Relaxed surfaces of LiS6Nb10C15Ta6Ti2 (P31m)

Miller indices refer to the conventional cell with roughly a = 5.5 Å, c = 19.7 Å. A slab's termination, or an adsorbate's site, needn't be the most stable one. Unless it was free, the lattice is the bulk crystal's, which may come from another functional.

A (2-1-12) slab (60 C, 4 Li, 40 Nb, 24 S, 24 Ta and 8 Ti atoms), relaxed in r2SCAN with the first 92 atoms held:
160
Lattice="9.4911 0 0 0 20.5035 0 0 0 30.1524" pbc="T T F"
C 0 2.602 11.684
C 3.163 2.602 11.684
C 6.328 2.602 11.684
Nb 1.582 1.113 12.219
Nb 4.746 1.117 12.22
Nb 7.909 1.113 12.219
Ti 3.164 11.841 12.351
Ti 6.327 11.841 12.351
Nb 0 11.869 12.358
Ta 1.587 9.087 12.537
Ta 4.746 9.089 12.529
Ta 7.904 9.087 12.537
Ta 0 6.377 12.73
Ta 3.164 6.377 12.731
Ta 6.327 6.377 12.731
C 1.582 4.832 13.25
C 4.746 4.832 13.25
C 7.909 4.832 13.25
C 4.746 12.763 13.53
S 1.591 19.525 13.529
S 4.746 19.521 13.543
S 7.901 19.525 13.529
C 1.602 12.754 13.564
C 7.889 12.754 13.564
Nb 0 3.326 13.78
Nb 3.164 3.326 13.78
Nb 6.327 3.326 13.78
C 0 10.077 13.772
C 3.151 10.083 13.751
C 6.34 10.083 13.751
Li 0 17.596 13.947
C 1.582 7.414 13.966
C 4.746 7.419 13.968
C 7.909 7.414 13.966
C 1.582 1.87 14.324
C 4.746 1.87 14.324
C 7.909 1.87 14.324
S 1.582 15.592 14.339
S 4.746 15.592 14.339
S 7.909 15.592 14.339
Nb 0 13.737 14.782
Nb 3.155 13.741 14.768
Nb 6.336 13.741 14.768
Nb 0 0.385 14.86
Nb 3.164 0.381 14.859
Nb 6.327 0.381 14.859
Ti 1.582 11.109 14.991
Nb 4.746 11.137 14.999
Ti 7.909 11.109 14.991
Ta 0 8.357 15.169
Ta 3.159 8.354 15.178
Ta 6.332 8.354 15.178
Ta 1.582 5.645 15.371
Ta 4.746 5.645 15.371
Ta 7.91 5.645 15.371
C 0 4.1 15.89
C 3.164 4.099 15.89
C 6.327 4.099 15.89
C 0 12.031 16.17
C 3.144 12.022 16.204
C 6.347 12.022 16.204
S 0 18.789 16.184
S 3.155 18.793 16.169
S 6.336 18.793 16.169
Nb 1.582 2.594 16.42
Nb 4.746 2.594 16.42
Nb 7.909 2.594 16.42
C 4.746 9.345 16.412
C 1.594 9.351 16.391
C 7.897 9.351 16.391
C 0 6.687 16.608
C 3.164 6.682 16.606
C 6.327 6.682 16.606
Li 4.746 16.863 16.587
C 0 1.138 16.964
C 3.163 1.138 16.964
C 6.328 1.138 16.964
S 0 14.86 16.979
S 3.164 14.86 16.979
S 6.327 14.86 16.979
Nb 1.59 13.008 17.408
Nb 4.746 13.005 17.422
Nb 7.901 13.008 17.408
Nb 1.582 20.152 17.499
Nb 4.746 20.156 17.5
Nb 7.909 20.152 17.499
Nb 0 10.405 17.639
Ti 3.164 10.376 17.631
Ti 6.327 10.376 17.631
Ta 1.587 7.622 17.818
Ta 4.746 7.624 17.81
Ta 7.904 7.622 17.818
Ta 0 7.796 7.779
Ta 3.164 7.794 7.78
Ta 6.327 7.794 7.78
S 1.582 0.784 7.937
S 7.909 0.784 7.937
S 4.746 0.786 7.975
C 1.582 6.319 7.987
C 4.746 6.32 7.989
C 7.909 6.319 7.987
Li 0 19.658 8.472
Nb 0 4.921 8.689
Nb 3.164 4.909 8.691
Nb 6.327 4.909 8.691
C 1.581 8.997 8.707
C 4.746 8.998 8.708
C 7.91 8.997 8.707
C 1.585 3.432 9.031
C 4.746 3.435 9.035
C 7.906 3.432 9.031
Nb 0 1.95 9.416
Nb 3.174 1.924 9.413
Nb 6.317 1.924 9.413
Ta 0 9.811 10.017
Ta 3.166 9.814 10.026
Ta 6.326 9.814 10.026
Ta 1.583 7.141 10.14
Ta 4.746 7.139 10.141
Ta 7.908 7.141 10.14
C 0 5.576 10.638
C 3.164 5.574 10.639
C 6.327 5.574 10.639
S 0 20.319 10.803
S 3.151 20.315 10.787
S 6.341 20.315 10.787
C 1.598 10.913 11.11
C 4.746 10.895 11.135
C 7.893 10.913 11.11
Nb 1.581 4.016 11.207
Nb 4.746 4.016 11.204
Nb 7.91 4.016 11.207
C 0 8.206 11.316
C 3.164 8.197 11.318
C 6.327 8.197 11.318
Li 4.746 18.634 11.376
C 4.746 11.224 18.845
C 1.604 11.235 18.859
C 7.887 11.235 18.859
C 0 8.481 19.028
C 3.15 8.465 19.024
C 6.341 8.465 19.024
S 1.579 14.023 19.73
S 4.746 14.014 19.737
S 7.912 14.023 19.73
Ti 1.586 9.539 20.076
Nb 4.746 9.548 20.075
Ti 7.906 9.539 20.076
Nb 0 12.184 20.171
Nb 3.15 12.184 20.18
Nb 6.341 12.184 20.18
C 0 10.244 21.421
C 3.148 10.242 21.449
C 6.343 10.242 21.449
Nb 1.575 11.163 22.484
Nb 4.746 11.17 22.5
Nb 7.916 11.163 22.484
S 0 13.023 22.621
S 3.162 13.02 22.64
S 6.329 13.02 22.64
